Relaxed structures from a DFT study of these cases:
- an O vacancy with added NH near the interface of amorphous HfO2 on amorphous In2O3
- an O vacancy near the interface of amorphous HfO2 on amorphous In2O3

They can include metastable forms and reference structures, such as a clean host or a free molecule. Learned potentials proposed many of the starting structures, and made any amorphous part.

A periodic cell (HHf40In52NO157, charge +4), relaxed in r2SCAN:
251
Lattice="11 0 0 0 11 0 0 0 26.2338" pbc="T T T"
O 10.861 9.488 0.008
Hf 5.646 5.411 0.335
O 9.514 7.165 0.326
Hf 7.698 8.113 0.262
O 5.778 9.436 0.303
O 10.94 4.551 0.422
O 3.92 6.353 0.495
O 1.014 0.833 0.564
In 1.801 5.633 0.558
In 9.777 0.213 0.681
O 7.678 0.883 0.758
O 2.68 3.651 0.977
O 2.738 9.7 1.107
In 4.183 8.234 1.313
In 5.678 0.317 1.423
In 0.713 2.876 1.393
O 3.744 1.271 1.601
O 6.521 7.083 1.595
O 8.645 9.378 1.66
O 9.854 1.982 1.935
In 10.76 8.315 1.879
O 1.583 7.243 2.02
In 7.874 2.866 2.058
O 5.605 4.549 2.115
In 2.089 0.159 2.464
O 6.078 1.978 2.681
In 4.19 3.05 2.691
O 0.974 4.741 2.878
O 0.192 10.162 3.048
O 8.182 4.697 3.171
O 1.305 1.95 3.296
O 4.314 7.465 3.344
In 7.489 9.273 3.334
O 5.596 10.192 3.291
In 6.293 6.046 3.449
In 10.124 5.357 3.558
In 2.381 6.427 3.731
O 10.083 7.462 3.725
In 10.249 1.484 3.981
O 8.225 2.024 4.121
O 3.508 4.524 4.124
O 7.156 7.631 4.441
O 2.657 10.585 4.521
In 6.32 0.969 4.624
In 1.612 3.59 4.606
O 4.311 2.022 4.668
In 4.239 9.076 4.785
O 10.437 3.478 4.902
In 0.77 9.57 5.001
O 7.919 10.476 4.951
O 2.253 8.057 5.19
In 8.11 3.767 5.29
O 6.31 5.103 5.39
O 1.335 5.603 5.504
In 8.926 7.573 5.572
O 10.729 0.483 5.727
O 9.194 5.55 5.681
In 4.763 3.722 5.825
In 3.209 0.884 6.15
O 6.671 2.483 6.245
O 5.092 10.719 6.162
O 1.851 2.607 6.451
O 10.362 8.883 6.48
O 4.585 7.952 6.608
In 9.002 10.57 6.68
In 10.819 4.826 6.776
In 2.624 6.763 6.889
In 5.952 6.382 7.138
O 7.544 7.949 7.124
O 4.117 5.222 7.198
O 4.221 2.338 7.513
In 0.344 1.617 7.552
O 9.857 3.174 7.735
O 1.897 10.933 7.662
In 5.687 9.403 7.835
In 6.057 1.44 7.949
O 1.495 5.054 8.1
O 7.421 10.792 8.078
O 10.127 0.128 8.438
O 9.849 6.119 8.404
In 2.94 3.665 8.48
O 1.664 7.76 8.459
In 0.472 9.434 8.54
O 7.182 5.215 8.571
In 8.181 7.326 9.003
O 4.727 10.947 9.049
O 5.903 7.719 9.093
In 9.011 4.285 9.276
O 1.543 2.183 9.375
In 0.646 6.255 9.523
In 2.738 0.391 9.63
O 9.681 8.797 9.642
O 6.566 2.25 9.791
O 4.081 4.344 10.049
In 8.649 10.752 10.014
In 6.097 4.309 10.144
O 10.676 4.622 10.504
O 1.438 9.983 10.49
O 6.772 9.994 10.782
In 5.604 0.733 10.97
In 0.351 2.718 11.05
O 9.643 1.399 11.053
O 7.99 7.209 11.113
O 7.975 4.204 11.189
In 5.889 8.014 11.154
O 3.629 1.111 11.417
O 0.692 7.104 11.426
O 5.836 5.84 11.668
In 9.798 8.127 11.685
O 1.994 4.275 11.771
In 3.785 5.384 11.877
O 3.8 7.522 11.855
In 2.08 8.673 11.963
O 9.029 10.001 12.158
In 8.334 2.533 12.371
O 6.791 1.129 12.62
In 0.294 5.304 12.664
O 1.057 1.548 12.757
In 2.939 2.561 12.781
In 7.674 5.727 12.753
O 10.282 3.541 12.933
In 10.555 0.098 12.964
O 4.669 3.612 13.087
O 9.53 6.664 13.249
O 5.956 8.752 13.172
O 0.343 9.101 13.322
In 7.346 10.262 13.399
O 3.178 9.141 13.823
O 9.259 1.513 14.016
O 7.357 3.777 14.114
O 3.928 5.873 14.104
O 1.692 3.781 14.323
Hf 4.586 7.786 14.317
O 0.826 6.301 14.431
O 3.918 1.21 14.505
O 6.518 6.315 14.504
Hf 0.182 2.538 14.638
Hf 5.417 4.381 14.777
Hf 10.315 7.692 14.904
O 8.711 9.094 14.972
In 1.706 9.962 15.019
O 0.351 0.454 15.087
N 3.567 0.207 15.161
O 7.061 0.434 15.279
Hf 8.1 2.348 15.548
Hf 2.365 5.444 15.454
O 9.797 3.651 15.684
O 5.779 8.395 15.921
O 3.666 3.869 15.953
O 0.852 8.378 15.966
O 9.179 6.452 16.125
O 3.253 7.353 16.134
O 6.034 2.757 16.194
Hf 5.232 0.898 16.327
Hf 7.177 6.925 16.47
O 1.022 2.34 16.578
H 5.653 9.134 16.552
O 9.234 1.065 16.655
O 5.745 5.448 16.688
Hf 8.304 10.254 16.651
Hf 9.434 4.747 17.311
O 1.665 5.054 17.288
O 10.199 9.818 17.318
O 6.122 10.488 17.402
Hf 0.17 0.679 17.462
O 8.062 3.314 17.485
O 1.822 10.271 17.539
O 3.779 1.202 17.601
Hf 2.587 3.152 17.628
Hf 2.146 8.165 17.598
O 7.891 8.437 17.673
Hf 6.283 4.109 18.023
O 7.691 5.722 18.223
O 0.391 7.305 18.206
O 4.454 3.448 18.544
O 10.602 4.368 18.815
O 1.56 1.57 18.933
O 8.312 10.511 18.859
Hf 9.937 8.611 18.961
O 10.149 1.468 19.106
O 2.908 6.56 19.205
O 3.226 9.065 19.169
Hf 6.535 9.641 19.208
O 5.818 7.795 19.313
Hf 2.993 0.113 19.362
Hf 1.081 5.75 19.456
O 2.153 3.889 19.596
O 5.01 10.765 19.895
O 8.911 7.299 19.99
O 6.144 4.485 20.087
Hf 0.265 2.843 20.157
Hf 7.103 6.404 20.309
O 10.478 9.928 20.319
Hf 8.918 0.613 20.486
Hf 4.132 3.576 20.534
Hf 3.952 7.633 20.467
O 7.199 1.795 20.642
O 0.402 7.435 20.656
O 3.673 1.648 20.795
O 7.154 10.184 21.122
O 0.274 4.864 21.193
O 1.954 10.693 21.169
O 8.458 5.109 21.27
O 9.592 2.465 21.374
O 5.411 6.707 21.484
Hf 5.653 0.749 21.617
Hf 0.832 9.091 21.787
Hf 7.467 3.488 21.871
O 3.223 4.738 21.886
Hf 9.861 6.519 21.918
O 1.116 2.427 21.972
O 2.734 8.027 21.991
O 7.767 7.527 22.095
O 5.378 2.828 22.167
O 9.284 0.11 22.427
O 9.981 8.509 22.685
O 4.245 10.872 22.735
Hf 2.479 1.025 22.804
Hf 8.037 9.533 22.945
Hf 1.33 4.399 23.011
O 6.427 4.824 23.128
O 0.686 6.434 23.155
Hf 10.221 1.745 23.334
Hf 6.383 6.837 23.43
O 6.761 0.348 23.534
O 8.213 2.824 23.576
Hf 4.42 4.389 23.599
O 6.131 8.86 23.665
O 0.804 0.54 23.79
O 2.988 2.81 23.755
O 1.146 9.004 23.842
O 9.284 6.235 23.95
O 4.487 6.437 23.927
O 10.79 3.612 24.009
Hf 2.569 7.279 24.009
O 2.496 5.183 24.485
Hf 4.987 10.286 24.58
Hf 10.447 7.855 24.741
O 8.556 8.991 24.84
O 3.115 0.442 24.851
O 3.485 8.892 24.947
O 9.337 1.126 25.063
Hf 7.392 1.765 25.136
In 9.384 4.662 25.315
O 6.893 6.54 25.389
O 4.995 3.844 25.463
O 5.453 1.101 25.611
O 1.241 7.289 25.607
Hf 1.744 10.122 25.557
In 3.535 2.243 25.867
O 7.762 3.631 26.226

A periodic cell (HHf40In52NO157, charge +3, net moment 1 μB), relaxed in r2SCAN:
251
Lattice="11 0 0 0 11 0 0 0 26.2338" pbc="T T T"
O 7.794 3.692 0.013
O 10.881 9.498 0.032
O 9.547 7.166 0.332
Hf 7.716 8.13 0.27
O 5.826 9.411 0.289
O 0.07 4.553 0.423
Hf 5.749 5.392 0.355
In 1.901 5.668 0.543
O 4.023 6.351 0.468
O 1.058 0.811 0.6
In 9.81 0.248 0.654
O 7.715 0.917 0.733
O 2.773 3.668 0.986
O 2.808 9.672 1.111
In 5.746 0.297 1.427
In 0.81 2.892 1.44
In 4.25 8.207 1.363
O 3.808 1.256 1.598
O 6.632 7.029 1.62
O 8.671 9.38 1.67
O 9.925 1.995 1.911
In 10.79 8.304 1.928
O 1.633 7.236 2.035
In 7.935 2.843 2.098
O 5.651 4.526 2.133
In 2.16 0.137 2.477
O 6.131 1.955 2.687
In 4.234 3.026 2.728
O 1.06 4.74 2.91
O 8.277 4.666 3.14
O 0.254 10.143 3.07
O 1.408 1.938 3.302
O 4.341 7.438 3.347
O 5.67 10.131 3.261
In 7.554 9.18 3.372
In 6.492 5.927 3.485
In 10.196 5.313 3.628
In 2.417 6.398 3.776
O 10.109 7.434 3.752
In 10.333 1.427 3.942
O 8.298 1.952 4.118
O 3.558 4.489 4.174
O 7.229 7.558 4.508
O 2.733 10.527 4.499
In 6.378 0.913 4.604
O 4.368 1.972 4.671
In 1.644 3.577 4.671
O 10.493 3.413 4.812
In 4.292 9.012 4.799
In 0.85 9.544 5.033
O 7.949 10.408 4.969
O 2.299 8.006 5.254
O 6.433 5.003 5.431
In 8.306 3.598 5.458
O 1.354 5.559 5.572
O 10.799 0.439 5.695
O 9.27 5.475 5.685
In 9.01 7.5 5.668
In 4.837 3.681 5.832
In 3.254 0.826 6.144
O 6.726 2.395 6.219
O 5.154 10.666 6.154
O 1.896 2.531 6.463
O 10.43 8.86 6.482
O 4.675 7.878 6.569
In 9.079 10.543 6.659
In 10.834 4.854 6.954
In 2.675 6.701 6.988
In 6.043 6.311 7.145
O 7.62 7.847 7.228
O 4.213 5.156 7.258
In 0.395 1.555 7.546
O 4.269 2.285 7.486
O 9.708 3.053 7.451
O 1.949 10.841 7.618
In 5.787 9.313 7.802
In 6.079 1.346 7.875
O 7.48 10.75 8.04
O 1.6 4.959 8.147
O 10.204 6.419 8.223
O 10.219 0.05 8.402
In 3.015 3.566 8.516
O 7.331 5.138 8.609
O 1.809 7.646 8.636
In 0.461 9.218 8.564
In 8.427 7.07 9.024
O 5.785 7.605 9.041
O 4.789 10.913 9.008
In 8.744 3.473 9.313
O 1.58 2.114 9.395
In 2.745 0.28 9.591
O 6.686 2.378 9.61
In 0.728 6.019 9.697
O 9.641 8.792 9.684
In 8.738 10.777 9.948
O 10.434 4.377 10.072
O 4.105 4.156 10.175
In 6.089 4.492 10.194
O 1.403 9.939 10.444
O 9.399 1.789 10.601
In 5.686 0.798 10.836
O 6.846 10.046 10.762
In 5.959 8.018 11.004
In 0.414 2.844 11.079
O 7.961 7.165 11.094
O 7.832 4.25 11.329
O 3.701 0.98 11.356
O 1.651 4.703 11.527
O 0.449 7.111 11.456
O 3.675 7.417 11.809
In 9.656 8.23 11.793
In 3.626 5.213 11.945
O 5.711 5.9 11.858
In 1.925 8.593 11.907
O 9.149 10.296 12.037
In 8.374 2.563 12.358
O 6.755 1.25 12.55
O 1.013 1.547 12.781
O 10.257 3.61 12.875
In 0.142 5.48 12.907
In 7.616 5.769 12.857
O 6.087 8.721 12.979
In 3.137 1.96 13.078
O 4.434 3.546 13.17
In 7.337 10.374 13.243
O 9.393 6.775 13.402
O 0.171 8.945 13.353
In 10.581 10.936 13.367
O 3.076 9.124 13.573
Hf 4.556 7.746 13.781
O 9.268 1.555 14.015
O 7.244 3.839 14.213
O 1.539 3.908 14.239
O 3.761 5.861 14.174
Hf 0.145 2.583 14.625
O 6.333 6.41 14.589
O 8.73 9.45 14.666
O 3.72 0.925 14.759
Hf 5.251 4.357 14.834
O 0.617 6.378 14.771
Hf 10.347 8.021 15.139
In 2.353 10.294 15.093
O 0.572 0.448 15.195
O 6.936 0.471 15.242
Hf 7.978 2.379 15.545
Hf 2.213 5.378 15.508
O 4.9 8.78 15.517
O 9.738 3.693 15.636
O 1.189 8.693 15.85
O 3.534 3.833 15.986
O 5.924 2.746 16.198
O 9 6.535 16.16
N 4.24 9.733 16.152
Hf 5.051 0.797 16.363
Hf 7.034 6.86 16.485
O 3.217 7.005 16.538
Hf 8.175 10.301 16.518
O 9.258 1.029 16.574
O 0.935 2.431 16.61
O 5.569 5.405 16.766
O 9.839 9.125 16.892
H 3.963 6.619 17.026
O 7.071 8.69 17.105
Hf 9.407 4.811 17.263
O 8.047 3.32 17.428
O 1.593 4.983 17.383
Hf 0.082 0.828 17.479
O 3.506 1.057 17.633
Hf 2.01 8.297 17.619
Hf 2.558 3.126 17.694
O 6.305 0.049 17.773
Hf 6.253 4.044 18.021
O 0.325 7.266 18.101
O 7.637 5.685 18.197
O 1.009 10.155 18.221
O 4.451 3.331 18.539
O 8.586 10.38 18.697
O 10.52 4.445 18.842
O 3.262 9.277 18.833
O 1.473 1.679 18.999
Hf 10.02 8.762 18.952
O 10.049 1.602 19.072
O 5.693 7.697 19.073
Hf 6.652 9.522 19.074
O 2.779 6.872 19.308
Hf 2.848 0.16 19.425
Hf 1.102 5.802 19.414
O 8.291 7.945 19.484
O 2.189 3.955 19.633
O 6.087 4.515 20.084
Hf 0.204 2.945 20.173
Hf 7.047 6.518 20.252
O 4.947 10.128 20.287
Hf 4.044 8.067 20.377
Hf 8.927 0.599 20.457
Hf 4.179 3.539 20.538
O 10.409 10.013 20.481
O 7.169 1.798 20.614
O 0.063 7.476 20.564
O 3.85 1.542 20.651
O 7.32 10.224 21.01
O 8.503 5.189 21.099
O 0.307 4.899 21.215
O 1.913 10.727 21.257
O 9.566 2.504 21.372
O 5.437 7.014 21.423
Hf 5.706 0.627 21.594
Hf 7.47 3.531 21.777
Hf 0.786 9.095 21.815
O 3.261 4.693 21.9
O 2.672 8.098 21.909
O 1.136 2.454 21.97
Hf 9.891 6.441 22.049
O 7.89 7.485 22.033
O 5.385 2.837 22.173
O 9.277 0.187 22.46
O 9.998 8.503 22.767
O 4.239 10.988 22.803
Hf 2.447 1.046 22.888
Hf 8.106 9.569 22.915
Hf 1.396 4.405 23.01
O 6.439 4.93 22.962
O 0.755 6.482 23.105
Hf 10.21 1.818 23.335
Hf 6.381 6.916 23.373
O 6.779 0.369 23.484
O 8.166 2.887 23.527
Hf 4.472 4.409 23.568
O 6.173 8.931 23.56
O 3 2.837 23.79
O 4.499 6.475 23.822
O 1.164 9.074 23.849
O 0.782 0.626 23.87
Hf 2.599 7.326 23.942
O 10.785 3.696 23.977
O 9.358 6.239 24.022
O 2.542 5.228 24.477
Hf 5.018 10.311 24.572
Hf 10.482 7.917 24.795
O 8.562 9.03 24.844
O 3.123 0.459 24.913
O 3.53 8.916 24.889
O 9.34 1.235 25.07
Hf 7.395 1.849 25.119
O 6.877 6.602 25.344
O 5.106 3.849 25.416
In 9.463 4.702 25.416
O 5.496 1.101 25.604
O 1.305 7.334 25.586
Hf 1.79 10.115 25.611
In 3.61 2.265 25.882

A periodic cell (HHf40In52NO157, charge +4, net moment 2 μB), relaxed in r2SCAN:
251
Lattice="11 0 0 0 11 0 0 0 26.2338" pbc="T T T"
O 7.778 3.694 0.018
O 10.872 9.499 0.029
O 9.544 7.175 0.346
Hf 7.701 8.125 0.282
O 5.802 9.389 0.304
O 0.051 4.553 0.44
Hf 5.769 5.373 0.356
In 1.899 5.649 0.55
O 4.031 6.321 0.456
O 1.041 0.82 0.587
In 9.789 0.241 0.663
O 7.699 0.916 0.732
O 2.762 3.658 0.98
O 2.784 9.699 1.094
In 4.161 8.185 1.334
In 5.734 0.281 1.433
In 0.798 2.879 1.421
O 3.804 1.257 1.599
O 6.667 6.98 1.609
O 8.661 9.392 1.667
O 9.913 1.994 1.912
In 10.813 8.304 1.917
O 1.694 7.264 2.017
In 7.924 2.841 2.097
O 5.657 4.513 2.136
In 2.152 0.149 2.473
O 6.128 1.944 2.688
In 4.238 3.024 2.726
O 1.069 4.773 2.904
O 0.258 10.145 3.061
O 8.263 4.653 3.178
O 1.401 1.952 3.292
O 4.364 7.438 3.332
O 5.674 10.146 3.288
In 7.563 9.205 3.378
In 6.459 5.952 3.483
In 10.193 5.323 3.609
O 10.148 7.441 3.747
In 2.428 6.406 3.776
In 10.335 1.446 3.947
O 8.301 1.952 4.12
O 3.568 4.5 4.168
O 7.251 7.568 4.498
O 2.739 10.539 4.495
In 6.381 0.927 4.61
O 4.371 1.99 4.676
In 1.655 3.589 4.655
O 10.503 3.436 4.814
In 4.301 9.026 4.779
In 0.857 9.547 5.019
O 7.95 10.416 4.987
O 2.314 8.016 5.248
In 8.285 3.641 5.401
O 6.418 5.037 5.429
O 1.385 5.565 5.581
O 10.82 0.454 5.693
O 9.274 5.494 5.683
In 9.025 7.518 5.657
In 4.833 3.702 5.835
In 3.261 0.841 6.139
O 6.73 2.435 6.213
O 5.163 10.698 6.164
O 1.911 2.55 6.454
O 10.441 8.877 6.481
O 4.69 7.905 6.557
In 9.1 10.569 6.657
In 10.851 4.846 6.923
In 2.681 6.715 6.991
In 6.051 6.344 7.132
O 7.629 7.867 7.232
O 4.226 5.18 7.278
In 0.416 1.577 7.541
O 4.278 2.303 7.495
O 9.738 3.059 7.466
O 1.97 10.857 7.627
In 5.799 9.348 7.777
In 6.099 1.379 7.869
O 7.503 10.784 8.043
O 1.598 4.953 8.162
O 10.242 6.427 8.186
O 10.249 0.07 8.402
In 3.03 3.583 8.518
In 0.492 9.239 8.549
O 7.342 5.191 8.621
O 1.819 7.652 8.646
In 8.49 7.081 8.993
O 4.822 10.951 9.028
O 5.755 7.658 9.051
In 8.733 3.491 9.288
O 1.59 2.135 9.406
In 2.765 0.299 9.591
O 6.702 2.453 9.596
In 0.721 6.024 9.691
O 9.666 8.81 9.678
In 8.784 10.816 9.936
O 10.375 4.423 10.112
O 4.141 4.179 10.184
In 6.096 4.595 10.2
O 1.42 9.955 10.446
O 9.389 1.827 10.615
In 5.701 0.886 10.829
O 6.9 10.149 10.772
In 6.132 8.154 10.951
In 0.387 2.86 11.068
O 8.01 7.162 11.075
O 3.713 0.999 11.362
O 7.76 4.319 11.393
O 1.616 4.664 11.522
O 0.436 7.1 11.465
O 3.522 7.283 11.796
In 9.685 8.249 11.787
In 1.911 8.592 11.895
In 3.579 5.139 11.951
O 5.667 6.089 12.011
O 9.179 10.302 12.028
In 8.367 2.62 12.368
O 6.753 1.305 12.56
O 1.004 1.567 12.793
O 10.236 3.637 12.894
In 0.148 5.491 12.926
In 7.63 5.819 12.906
O 6.125 8.772 12.964
In 3.119 1.956 13.077
O 4.424 3.535 13.176
In 7.364 10.433 13.235
O 9.41 6.834 13.429
O 0.243 8.981 13.383
In 10.562 10.952 13.39
Hf 4.623 7.594 13.542
O 3.18 9.057 13.531
O 9.261 1.571 14.017
O 3.784 5.835 14.231
O 7.23 3.838 14.254
O 1.517 3.943 14.25
Hf 0.141 2.598 14.636
O 6.351 6.411 14.608
O 3.703 0.839 14.732
O 8.786 9.491 14.652
O 0.639 6.412 14.79
Hf 5.246 4.352 14.858
In 2.326 10.256 14.942
O 0.59 0.446 15.194
O 6.939 0.458 15.232
Hf 10.366 8.035 15.151
Hf 2.223 5.389 15.54
O 4.979 8.609 15.518
Hf 7.985 2.375 15.552
O 9.727 3.697 15.645
O 1.278 8.735 15.874
O 3.522 3.799 15.984
N 4.429 9.564 16.066
O 5.905 2.7 16.212
O 8.998 6.542 16.171
Hf 5.043 0.831 16.331
Hf 7.03 6.837 16.515
Hf 8.186 10.297 16.514
O 9.267 1.021 16.573
O 0.917 2.424 16.616
O 3.209 7.006 16.598
O 5.572 5.36 16.773
O 9.87 9.142 16.891
H 3.926 6.614 17.122
O 7.082 8.682 17.08
Hf 9.398 4.807 17.277
O 8.036 3.303 17.433
O 1.598 4.967 17.399
Hf 0.094 0.797 17.482
O 3.483 0.998 17.582
O 6.24 0.002 17.733
Hf 2.543 3.106 17.7
Hf 1.967 8.268 17.681
Hf 6.249 4.017 18.051
O 0.273 7.226 18.1
O 7.635 5.662 18.211
O 0.992 10.117 18.283
O 4.445 3.28 18.541
O 8.555 10.372 18.685
O 10.513 4.412 18.84
O 3.3 9.261 18.776
O 1.485 1.654 18.988
Hf 9.995 8.749 18.967
O 10.059 1.56 19.073
O 5.682 7.676 19.051
Hf 6.632 9.503 19.069
O 2.731 6.881 19.329
Hf 2.849 0.127 19.425
Hf 1.074 5.774 19.433
O 8.258 7.94 19.478
O 2.179 3.934 19.637
O 6.061 4.508 20.085
Hf 0.199 2.913 20.177
Hf 7.034 6.506 20.264
O 4.926 10.11 20.288
Hf 4.033 8.064 20.383
Hf 8.909 0.587 20.462
Hf 4.165 3.515 20.544
O 10.371 9.989 20.495
O 7.153 1.79 20.603
O 0.039 7.461 20.562
O 3.831 1.518 20.658
O 7.301 10.212 21.004
O 8.489 5.173 21.096
O 0.287 4.871 21.214
O 1.9 10.7 21.24
O 9.555 2.483 21.369
O 5.423 7.021 21.414
Hf 5.698 0.613 21.605
Hf 7.458 3.518 21.783
Hf 0.77 9.075 21.821
O 3.253 4.68 21.894
O 2.662 8.095 21.908
O 1.128 2.432 21.966
O 7.878 7.467 22.035
Hf 9.878 6.422 22.062
O 5.376 2.818 22.172
O 9.259 0.176 22.464
O 9.984 8.482 22.772
O 4.227 10.959 22.8
Hf 2.446 1.032 22.878
O 6.421 4.927 22.945
Hf 8.095 9.554 22.92
Hf 1.391 4.387 23.009
O 0.758 6.463 23.084
Hf 10.201 1.799 23.339
Hf 6.363 6.911 23.379
O 6.766 0.365 23.481
O 8.159 2.885 23.531
Hf 4.46 4.402 23.569
O 6.16 8.926 23.556
O 2.99 2.825 23.778
O 4.481 6.469 23.811
O 0.778 0.603 23.862
Hf 2.581 7.311 23.946
O 1.148 9.055 23.852
O 10.784 3.675 23.981
O 9.36 6.222 24.032
O 2.537 5.21 24.475
Hf 5.002 10.294 24.579
Hf 10.465 7.91 24.808
O 8.547 9.02 24.845
O 3.119 0.46 24.901
O 3.508 8.905 24.9
O 9.327 1.226 25.072
Hf 7.377 1.84 25.121
O 6.872 6.599 25.335
O 5.112 3.829 25.406
In 9.458 4.678 25.413
O 5.487 1.08 25.606
O 1.282 7.297 25.584
Hf 1.766 10.136 25.592
In 3.609 2.26 25.879

A periodic cell (HHf40In52NO157, charge +2), relaxed in r2SCAN:
251
Lattice="11 0 0 0 11 0 0 0 26.2338" pbc="T T T"
Hf 7.762 8.15 0.218
O 5.896 9.46 0.24
Hf 5.679 5.447 0.342
O 9.577 7.16 0.269
O 0.118 4.579 0.394
In 1.905 5.728 0.522
O 3.993 6.434 0.507
In 9.877 0.281 0.608
O 1.101 0.8 0.614
O 7.76 0.933 0.738
O 2.804 3.692 0.996
O 2.861 9.636 1.13
In 5.783 0.33 1.397
In 4.409 8.269 1.431
In 0.844 2.925 1.453
O 3.831 1.257 1.592
O 6.582 7.147 1.632
O 8.697 9.357 1.658
O 9.962 2.016 1.892
In 10.756 8.316 1.913
In 7.966 2.847 2.073
O 5.64 4.572 2.115
O 1.542 7.211 2.062
In 2.177 0.126 2.467
O 6.139 1.988 2.673
In 4.236 3.04 2.721
O 1.047 4.718 2.926
O 8.292 4.692 3.077
O 0.249 10.153 3.072
O 5.668 10.11 3.201
O 1.428 1.931 3.311
In 7.549 9.148 3.345
O 4.313 7.441 3.391
In 6.522 5.916 3.476
In 10.195 5.324 3.645
In 2.4 6.398 3.774
O 10.047 7.448 3.752
In 10.343 1.409 3.92
O 8.301 1.944 4.097
O 3.544 4.478 4.185
O 7.185 7.555 4.522
O 2.72 10.516 4.507
In 6.375 0.902 4.583
O 4.377 1.954 4.664
In 1.623 3.573 4.689
O 10.473 3.394 4.805
In 4.271 8.997 4.843
In 0.826 9.541 5.039
O 7.924 10.387 4.958
O 2.273 8 5.268
O 6.44 4.972 5.427
In 8.324 3.553 5.492
O 1.309 5.559 5.571
O 10.764 0.433 5.696
O 9.251 5.466 5.682
In 8.973 7.494 5.681
In 4.835 3.664 5.828
In 3.24 0.818 6.145
O 6.731 2.348 6.225
O 5.135 10.634 6.158
O 1.879 2.518 6.469
O 10.399 8.852 6.488
O 4.638 7.861 6.629
In 9.042 10.531 6.663
In 10.792 4.884 6.992
In 2.645 6.689 6.992
In 6.026 6.289 7.149
O 4.192 5.142 7.245
O 7.581 7.838 7.228
O 9.674 3.06 7.446
In 0.368 1.541 7.544
O 4.255 2.283 7.481
O 1.924 10.837 7.621
In 6.051 1.325 7.887
In 5.755 9.287 7.856
O 1.576 4.968 8.144
O 7.449 10.725 8.074
O 10.119 6.42 8.281
O 10.179 0.045 8.408
In 2.99 3.562 8.52
O 7.294 5.12 8.608
O 1.765 7.644 8.626
In 0.41 9.209 8.592
O 4.758 10.902 9.021
In 8.316 7.097 9.084
O 5.858 7.607 9.124
In 8.721 3.477 9.326
O 1.551 2.108 9.382
In 2.708 0.272 9.601
O 6.642 2.355 9.623
In 0.705 6.026 9.709
O 9.581 8.797 9.704
O 10.441 4.353 10.049
In 8.677 10.77 9.974
O 4.05 4.187 10.176
In 6.048 4.456 10.19
O 1.386 9.918 10.461
O 9.358 1.78 10.598
In 5.633 0.792 10.871
O 6.76 10.015 10.862
In 0.4 2.833 11.077
In 5.814 7.991 11.145
O 7.892 7.217 11.175
O 7.833 4.251 11.306
O 3.647 1.004 11.359
O 1.648 4.737 11.519
O 0.437 7.141 11.451
O 5.702 5.842 11.8
In 9.627 8.229 11.824
O 3.715 7.504 11.917
In 3.627 5.275 11.986
In 1.918 8.613 11.974
O 9.098 10.291 12.047
In 8.336 2.57 12.365
O 6.723 1.258 12.559
O 0.973 1.537 12.751
O 10.247 3.612 12.858
In 0.121 5.484 12.873
In 7.579 5.772 12.856
In 3.088 1.994 13.096
O 4.424 3.551 13.164
O 5.943 8.756 13.157
In 7.286 10.358 13.257
O 9.384 6.742 13.408
O 0.141 8.952 13.351
In 10.537 10.941 13.356
O 2.962 9.169 13.71
O 9.234 1.557 13.998
O 3.776 5.9 14.148
Hf 4.449 7.916 14.141
O 7.237 3.822 14.206
O 1.573 3.865 14.216
Hf 0.109 2.603 14.597
O 6.358 6.428 14.611
O 3.66 0.913 14.741
O 0.635 6.34 14.714
O 8.739 9.404 14.676
Hf 5.258 4.305 14.842
Hf 10.381 7.993 15.149
O 6.938 0.429 15.216
O 0.486 0.509 15.172
In 2.237 10.373 15.24
Hf 2.235 5.369 15.468
Hf 7.927 2.328 15.555
O 9.716 3.677 15.619
O 4.849 9.305 15.685
O 1.189 8.592 15.833
O 3.542 3.832 15.96
O 5.913 2.695 16.205
O 9.107 6.491 16.208
Hf 4.965 0.479 16.296
O 3.392 7.068 16.359
Hf 7.129 6.78 16.472
Hf 8.183 10.271 16.51
O 9.234 1 16.567
O 0.926 2.478 16.608
O 5.622 5.371 16.747
N 3.8 9.714 16.664
H 4.074 6.611 16.887
O 9.906 9.152 16.913
O 7.116 8.598 17.088
Hf 9.433 4.738 17.283
Hf 0.101 0.881 17.444
O 8.074 3.249 17.443
O 1.666 5.037 17.36
Hf 2.206 8.394 17.567
O 3.633 1.209 17.694
Hf 2.617 3.106 17.686
O 1.455 10.414 17.744
O 6.352 10.956 17.706
Hf 6.274 3.992 17.998
O 0.476 7.338 18.084
O 7.672 5.617 18.197
O 4.437 3.497 18.55
O 8.578 10.326 18.696
O 10.593 4.473 18.84
Hf 10.019 8.65 18.918
O 1.479 1.68 19.02
Hf 6.65 9.474 19.034
O 10.056 1.639 19.052
O 5.685 7.66 19.083
O 2.983 6.771 19.165
Hf 1.202 5.834 19.349
Hf 2.851 0.152 19.368
O 8.295 7.882 19.471
O 2.205 3.943 19.634
O 2.445 9.142 19.553
O 6.142 4.472 20.102
O 4.834 10.086 20.065
Hf 0.243 2.97 20.183
Hf 7.043 6.478 20.263
O 10.569 10.014 20.258
Hf 8.936 0.593 20.375
Hf 4.038 8.01 20.371
Hf 4.191 3.551 20.536
O 0.096 7.42 20.517
O 3.912 1.552 20.584
O 7.193 1.774 20.562
O 7.25 10.201 20.97
O 8.531 5.187 21.095
O 0.37 4.918 21.223
O 9.57 2.527 21.342
O 1.892 10.88 21.33
Hf 5.678 0.636 21.528
O 5.457 6.984 21.463
Hf 7.506 3.507 21.735
Hf 0.935 9.111 21.65
O 3.283 4.69 21.928
O 1.135 2.48 22.011
Hf 9.937 6.45 22.005
O 7.915 7.498 22.006
O 2.731 7.972 21.952
O 5.416 2.8 22.165
O 9.33 0.161 22.34
O 10.076 8.539 22.651
O 4.251 10.969 22.758
Hf 2.427 1.047 22.947
Hf 8.127 9.566 22.855
Hf 1.396 4.418 23.037
O 6.476 4.897 22.96
O 0.72 6.475 23.191
Hf 10.21 1.826 23.299
O 6.794 0.347 23.428
Hf 6.463 6.882 23.383
O 8.181 2.844 23.489
Hf 4.509 4.396 23.572
O 6.217 8.896 23.566
O 3.025 2.848 23.827
O 1.238 9.11 23.755
O 0.774 0.682 23.944
O 4.579 6.441 23.898
Hf 2.67 7.332 23.949
O 10.762 3.707 23.974
O 9.314 6.288 23.977
O 2.558 5.251 24.501
Hf 5.071 10.321 24.527
Hf 10.536 7.944 24.692
O 8.61 9.022 24.779
O 3.158 0.425 24.923
O 3.6 8.912 24.865
O 9.33 1.166 25.009
Hf 7.429 1.861 25.103
O 5.113 3.869 25.443
In 9.485 4.788 25.418
O 6.918 6.578 25.38
O 5.529 1.124 25.571
O 1.366 7.458 25.583
Hf 1.843 10.041 25.611
In 3.614 2.256 25.887
O 7.873 3.662 26.212
O 10.899 9.507 26.226
